Relaxed surfaces of Cu2CdSnTeSe3 (Cm)

Miller indices refer to the conventional cell with roughly a = 8.5 Å, b = 8.5 Å, c = 7.2 Å, beta = 125.3°. A slab's termination, or an adsorbate's site, needn't be the most stable one. Unless it was free, the lattice is the bulk crystal's, which may come from another functional.

A (010) slab with Cd2Sn2Te2 beyond the crystal's formula (8 Cd, 12 Cu, 18 Se, 8 Sn and 8 Te atoms), relaxed in r2SCAN+rVV10:
54
Lattice="8.3851 0 0 0.1023 11.6352 0 0 0 26.9278" pbc="T T F"
Sn 6.449 3.204 6.747
Te 4.384 1.189 6.768
Te 0.45 7.335 6.998
Se 8.238 1.148 7.201
Cd 2.125 2.263 7.803
Cd 8.459 9.952 7.863
Sn 3.071 7.711 8.042
Cu 4.115 0.249 9.119
Se 6.229 4.639 9.078
Cu 8.267 6.009 9.144
Se 2.443 10.124 9.123
Se 6.104 10.286 9.233
Cu 7.558 0.449 9.342
Se 1.948 4.513 9.258
Cu 4.078 5.645 9.392
Se 4.057 1.396 11.235
Cd 6.096 3.144 11.218
Se 8.305 7.19 11.279
Sn 6.299 8.821 11.337
Sn 2.061 3.035 11.404
Cd 1.917 8.948 11.428
Te 8.256 1.342 11.541
Te 4.104 7.115 11.488
Cu 3.997 0.003 13.188
Cu 8.259 5.796 13.232
Se 1.975 4.615 13.444
Se 6.21 10.464 13.354
Se 6.167 4.615 13.484
Se 2.017 10.464 13.574
Cu 8.189 0.003 13.739
Cu 4.067 5.796 13.696
Te 4.063 1.342 15.387
Te 8.296 7.115 15.44
Sn 6.254 3.035 15.524
Cd 6.109 8.948 15.499
Se 4.112 7.19 15.648
Sn 2.106 8.821 15.59
Se 8.25 1.396 15.693
Cd 1.903 3.144 15.71
Cu 8.27 5.645 17.536
Cu 3.365 0.449 17.586
Se 6.141 4.513 17.67
Se 1.912 10.286 17.694
Cu 8.308 0.249 17.809
Se 2.036 4.639 17.85
Cu 4.075 6.009 17.783
Se 6.635 10.124 17.805
Sn 7.263 7.711 18.885
Cd 6.318 2.263 19.125
Cd 4.267 9.952 19.065
Se 4.046 1.148 19.726
Te 4.643 7.335 19.93
Te 0.191 1.189 20.159
Sn 2.256 3.204 20.181

A (010) slab (3 Cd, 6 Cu, 9 Se, 3 Sn and 3 Te atoms), relaxed in r2SCAN+rVV10:
24
Lattice="7.1411 0 0 -2.2783 6.831 0 0 0 26.8112" pbc="T T F"
Se 4.851 4.393 6.987
Cu 2.856 4.098 7.925
Te 6.218 0.707 8.9
Sn 5.739 3.428 9.102
Se 1.124 4.16 9.358
Cd 1.501 6.698 9.763
Cu 2.412 3.355 11.234
Se 4.601 4.342 11.259
Cu 4.619 6.797 11.261
Se 2.062 0.966 11.373
Sn 3.411 0.08 13.406
Se 5.95 0.67 13.406
Cd 5.794 3.329 13.406
Te 1.325 4.159 13.406
Se 2.062 0.966 15.438
Cu 4.619 6.797 15.55
Cu 2.412 3.355 15.577
Se 4.601 4.342 15.552
Cd 1.501 6.698 17.049
Se 1.124 4.16 17.453
Sn 5.739 3.428 17.709
Te 6.218 0.707 17.911
Cu 2.856 4.098 18.886
Se 4.851 4.393 19.825

A (001) slab (2 Cd, 4 Cu, 6 Se, 2 Sn and 2 Te atoms), relaxed in RPBE with the first 8 atoms held:
16
Lattice="6.1025 0 0 -0.0139 6.1025 0 0 0 26.3514" pbc="T T F"
Te 0.001 -0.001 11.85
Se 3.004 3.092 11.782
Cu 1.553 1.646 13.176
Cu 4.447 4.546 13.176
Se 3.05 0.086 14.432
Se 6.009 3.052 14.432
Cd 1.416 4.675 16.049
Sn 4.578 1.521 16.076
Se 0.173 3.012 8.435
Cu 4.602 4.556 8.358
Se 2.912 6.085 8.432
Cd 4.519 1.585 10.025
Sn 1.555 4.54 10.098
Se 5.844 6.03 17.727
Cu 1.396 1.493 17.934
Te 3.155 3.188 17.891

A (001) slab (2 Cd, 4 Cu, 6 Se, 2 Sn and 2 Te atoms), relaxed in RPBE with the first 11 atoms held:
16
Lattice="6.1025 0 0 -0.0139 6.1025 0 0 0 26.3514" pbc="T T F"
Cu 4.602 4.556 7.108
Se 0.173 3.012 7.185
Se 2.912 6.085 7.182
Cd 4.519 1.585 8.775
Sn 1.555 4.54 8.848
Se 3.004 3.092 10.532
Te 0.001 -0.001 10.6
Cu 1.553 1.646 11.926
Cu 4.447 4.546 11.926
Se 3.05 0.086 13.182
Se 6.009 3.052 13.182
Sn 4.575 1.523 14.814
Cd 1.474 4.622 14.843
Se 5.851 6.016 16.45
Cu 1.405 1.47 16.69
Te 3.179 3.153 16.683

A (001) slab with N added as an adsorbate (2 Cd, 4 Cu, 1 N, 6 Se, 2 Sn and 2 Te atoms), relaxed in RPBE with the first 11 atoms held:
17
Lattice="6.1025 0 0 -0.0139 6.1025 0 0 0 26.3514" pbc="T T F"
Cu 1.396 1.493 7.167
Te 3.155 3.188 7.21
Se 5.844 6.03 7.375
Sn 4.578 1.521 9.026
Cd 1.416 4.675 9.053
Se 3.05 0.086 10.669
Se 6.009 3.052 10.669
Cu 1.553 1.646 11.926
Cu 4.447 4.546 11.926
Te 0.001 -0.001 13.252
Se 3.004 3.092 13.319
Cd 4.623 1.651 15.141
N 0.334 5.333 15.089
Sn 2.003 4.211 15.511
Cu 5.21 4.543 16.441
Se 0.414 2.651 16.935
Se 3.407 5.939 16.89

A (001) slab with N added as an adsorbate (2 Cd, 4 Cu, 1 N, 6 Se, 2 Sn and 2 Te atoms), relaxed in RPBE with the first 11 atoms held:
17
Lattice="6.1025 0 0 -0.0139 6.1025 0 0 0 26.3514" pbc="T T F"
Cu 1.396 1.493 7.167
Te 3.155 3.188 7.21
Se 5.844 6.03 7.375
Sn 4.578 1.521 9.026
Cd 1.416 4.675 9.053
Se 3.05 0.086 10.669
Se 6.009 3.052 10.669
Cu 1.553 1.646 11.926
Cu 4.447 4.546 11.926
Te 0.001 -0.001 13.252
Se 3.004 3.092 13.319
Cd 4.617 1.732 15.005
Sn 1.56 4.521 15.079
Se 0.2 2.999 16.741
Cu 4.456 4.332 16.831
N 2.721 5.053 16.763
Se 3.534 0.579 17.188

A (001) slab (3 Cd, 6 Cu, 9 Se, 3 Sn and 3 Te atoms), relaxed in r2SCAN+rVV10 with the first 14 atoms held:
24
Lattice="5.9221 0 0 -0.0141 5.9221 0 0 0 31.8328" pbc="T T F"
Te 5.917 0.005 11.711
Se 2.922 2.993 11.651
Cu 1.508 1.603 13.008
Cu 4.309 4.41 13.008
Se 2.959 0.084 14.214
Se 5.831 2.962 14.214
Sn 4.446 1.473 15.823
Cd 1.368 4.544 15.779
Se 5.854 0.068 17.469
Te 2.913 3.002 17.528
Cu 1.318 1.485 18.825
Cu 4.426 4.6 18.825
Se 2.841 0.038 20.032
Se 5.877 3.081 20.032
Cu 1.519 1.436 8.366
Se -0.004 3.089 8.365
Se 3.028 5.709 8.368
Cd 4.368 1.537 9.923
Sn 1.509 4.399 10.001
Cd 4.365 1.551 21.634
Sn 1.443 4.47 21.637
Se 3.044 3.242 23.232
Cu 1.506 1.619 23.367
Te 5.747 5.809 23.46

A (021) slab (4 Cd, 8 Cu, 12 Se, 4 Sn and 4 Te atoms), relaxed in r2SCAN+rVV10 with the first 16 atoms held:
32
Lattice="7.1653 0 0 -0.0598 8.3849 0 0 0 25.5971" pbc="T T F"
Cd 4.685 2.036 10.594
Cu 1.262 4.188 10.586
Sn 4.689 6.384 10.62
Cu 1.105 8.38 10.763
Se 2.197 6.295 11.331
Se 2.159 2.102 11.426
Te 6.089 4.229 11.615
Se 6.012 8.383 11.58
Sn 2.278 2.174 14.016
Cd 2.213 6.211 13.99
Cu 5.956 8.363 13.982
Cu 5.859 4.17 14.159
Se 6.951 2.086 14.727
Se 6.853 6.277 14.822
Te 3.678 0.019 15.011
Se 3.6 4.173 14.976
Sn 0.088 2.258 6.617
Cu 3.879 0.1 7.873
Se 4.899 2.179 7.921
Cu 3.691 4.168 7.906
Cd 0.14 6.223 7.954
Se 4.679 6.308 7.987
Te 1.403 0.238 8.186
Se 1.385 4.023 8.181
Cu 3.523 4.14 17.419
Sn 6.914 6.323 17.441
Cd 6.854 2.036 17.467
Cu 3.357 8.346 17.568
Se 4.33 2.055 18.134
Se 4.429 6.257 18.124
Se 1.037 8.336 18.306
Te 1.15 4.202 18.502

A (22-3) slab (5 Cd, 10 Cu, 15 Se, 5 Sn and 5 Te atoms), relaxed in r2SCAN+rVV10 with the first 8 atoms held:
40
Lattice="5.9221 0 0 0.1006 16.6547 0 0 0 22.9867" pbc="T T F"
Se 5.981 15.42 11.327
Se 0.091 7.033 11.385
Cd 4.555 9.258 11.399
Sn 4.394 0.883 11.508
Cu 4.414 5.218 11.471
Se 0.082 11.473 11.598
Cu 4.618 13.435 11.579
Te 5.927 3.168 11.659
Te 0.077 7.521 7.03
Se 0.379 15.935 7.07
Se 5.904 3.009 7.321
Se 5.983 11.339 7.358
Cd 5.157 13.814 7.843
Cu 4.951 0.987 8.009
Cu 4.75 9.452 8.047
Sn 5.089 5.258 8.187
Cu 1.27 15.614 9.222
Se 3.011 0.685 9.337
Cu 1.271 7.107 9.261
Se 2.858 9.078 9.343
Cd 1.678 2.925 9.376
Sn 1.528 11.299 9.443
Se 2.931 5.319 9.54
Te 2.955 13.661 9.6
Se 2.915 4.905 13.383
Se 3.083 13.295 13.411
Cu 1.513 11.477 13.536
Se 2.935 1.059 13.637
Sn 1.571 7.104 13.557
Cd 1.522 15.476 13.602
Cu 1.433 2.998 13.828
Te 3.055 9.431 13.775
Cu 4.842 0.986 15.022
Cd 4.966 4.767 15.036
Cu 5.175 9.216 15.087
Se 0.288 11.237 15.568
Sn 4.54 13.189 15.581
Se 0.138 7.108 15.65
Se 0.259 2.703 15.849
Te 5.974 15.567 15.993

A (221) slab (5 Cd, 10 Cu, 15 Se, 5 Sn and 5 Te atoms), relaxed in r2SCAN+rVV10 with the first 8 atoms held:
40
Lattice="5.9221 0 0 0.0442 16.5517 0 0 0 23.0093" pbc="T T F"
Cu 1.41 0.998 11.389
Te 5.913 7.393 11.353
Se 5.962 15.608 11.377
Cd 1.536 5.067 11.514
Cu 1.585 9.383 11.497
Se 5.88 2.927 11.598
Sn 1.448 13.451 11.559
Se 0.063 11.261 11.656
Se 5.903 11.26 7.11
Te 5.885 3.132 7.171
Se 5.762 15.188 7.214
Sn 1.509 9.124 7.251
Se 5.771 7.133 7.368
Cu 0.935 13.23 7.842
Cd 1.075 0.683 7.949
Cu 1.065 5.262 8.005
Se 2.994 5.307 9.312
Cu 4.388 7.296 9.294
Te 2.998 13.558 9.264
Cu 4.69 15.535 9.278
Sn 4.357 3.098 9.447
Cd 4.58 11.177 9.367
Se 2.893 9.136 9.514
Se 3.086 0.834 9.624
Se 3.072 9.487 13.414
Te 2.959 1.283 13.45
Sn 4.374 7.259 13.646
Cd 4.415 15.347 13.566
Se 3.071 5.021 13.708
Cu 4.648 11.34 13.7
Se 2.935 13.188 13.656
Cu 4.761 3.157 13.775
Sn 0.709 1.324 15.015
Cu 1.124 5.289 14.974
Cd 0.989 9.628 15.034
Cu 1.079 13.65 15.037
Se 5.909 7.244 15.679
Se 5.899 15.556 15.77
Se 5.817 3.528 15.897
Te 5.621 11.796 16.004

A (31-1) slab (4 Cd, 8 Cu, 12 Se, 4 Sn and 4 Te atoms), relaxed in r2SCAN+rVV10 with the first 12 atoms held:
32
Lattice="7.1653 0 0 -0.1891 10.9971 0 0 0 24.5195" pbc="T T F"
Se 1.97 10.917 10.47
Cd 4.496 10.121 10.722
Se 3.6 3.989 11.052
Cu 5.859 3.23 11.356
Se 4.48 7.69 11.801
Sn 6.972 7.064 12.151
Te 6.089 0.896 12.369
Cu 1.073 10.924 12.718
Se 6.853 4.638 13.059
Cd 2.213 3.842 13.311
Se 1.129 8.707 13.641
Cu 3.387 7.948 13.946
Te 3.773 2.991 7.206
Se 4.153 5.592 7.709
Cu 5.461 1.483 8.235
Se 5.466 10.177 8.292
Cd 6.456 5.495 8.812
Se 7.027 2.969 9.253
Cu 0.29 9.717 9.348
Sn 2.349 2.341 9.56
Te 1.166 7.298 9.705
Cu 3.579 6.162 10.026
Se 2.259 1.371 14.326
Sn 4.781 0.771 14.797
Te 3.569 5.605 15.049
Cu 6.008 4.569 15.428
Cd 6.597 8.19 15.577
Se 4.291 9.381 15.685
Cu 0.725 2.243 15.806
Se 5.734 2.399 16.514
Sn 1.647 4.495 16.823
Se 6.837 6.139 17.099
